Crystal record: SiSbSe3 (R-3)

The starting structure is a guess, made by putting other elements into a known structure and scaling its cell.

How was it computed?
VASP relaxed the cell in HSE06+D3, with PBE PAW potentials (Si, Se, Sb_GW), a 370 eV cutoff, Gaussian smearing of 0.02 eV, 25% exact exchange screened at 0.2 1/Å, Pulay mixing, and energies, forces and stresses corrected to twice the k-points along each axis by r2SCAN's change. A copy was also relaxed with r2SCAN+D3(BJ) (our DFT code) and r2SCAN+D3(BJ)-ATM+SOC (our DFT code).

Computing times, on virtual CPUs of a shared AMD EPYC server
Method | k-points | One run
HSE06+D3 (VASP) | 3×3×3 | not given
r2SCAN+D3(BJ) (our DFT code) | 5×5×5 | 73 s on 1 CPU
MVS (VASP) | 5×5×5 | not given
r2SCAN+D3(BJ)-ATM+SOC (our DFT code) | 5×5×5 | 1.7 min on 4 CPUs
One run is the wall time to compute the 10-atom cell from scratch, at fixed geometry with those k-points, plus any analysis of its bands, orbitals and charges, which differs between methods. Semilocal runs correct the energies, forces and stresses of HSE06+D3 (VASP) for a coarse k-mesh, and a single run's time leaves them out.

HSE06+D3 (VASP): In tests on layered crystals, this functional mostly had a layer's own lattice within 1%, but put the layers 2 to 3% too far apart. The HSE06+D3 k-mesh is coarse, which can put its gap about 0.05 eV off.

Where are the atoms?
The crystal is trigonal (R-3). Its primitive cell in extended XYZ format, in Å:
10
Lattice="3.3389 1.9277 6.9219 -3.3389 1.9277 6.9219 0 -3.8554 6.9219" pbc="T T T"
Si 0 0 11.52
Si 0 0 9.246
Se 2.177 0.005 8.56
Se -2.177 -0.005 12.205
Se -1.084 -1.888 8.56
Se 1.084 1.888 12.205
Se -1.093 1.883 8.56
Se 1.093 -1.883 12.205
Sb 0 0 17.313
Sb 0 0 3.453

Sb has 6 Se at 2.89 to 2.90 Å.

What does the calculation predict?
Property | HSE06+D3 | r2SCAN+D3(BJ) | r2SCAN+D3(BJ)-ATM+SOC
Band gap (eV) | 1.14 | 0.76 | 0.71
Formation energy (eV/atom) | n/a | −0.375 | −0.369
Volume per atom (Å³) | 26.73 | 26.35 | 26.59
Harmonic-mean electron mass (m_e) | 0.183 | 0.179 | 0.180
Harmonic-mean hole mass (m_e) | n/a | 0.58 | 0.56

In HSE06+D3 the gap is direct. rVV10 in our DFT code disagrees on the band gap, giving 0.23 eV.

What is known of its stability?
At 0 K, rVV10 in our DFT code finds no imaginary vibration at the zone centre.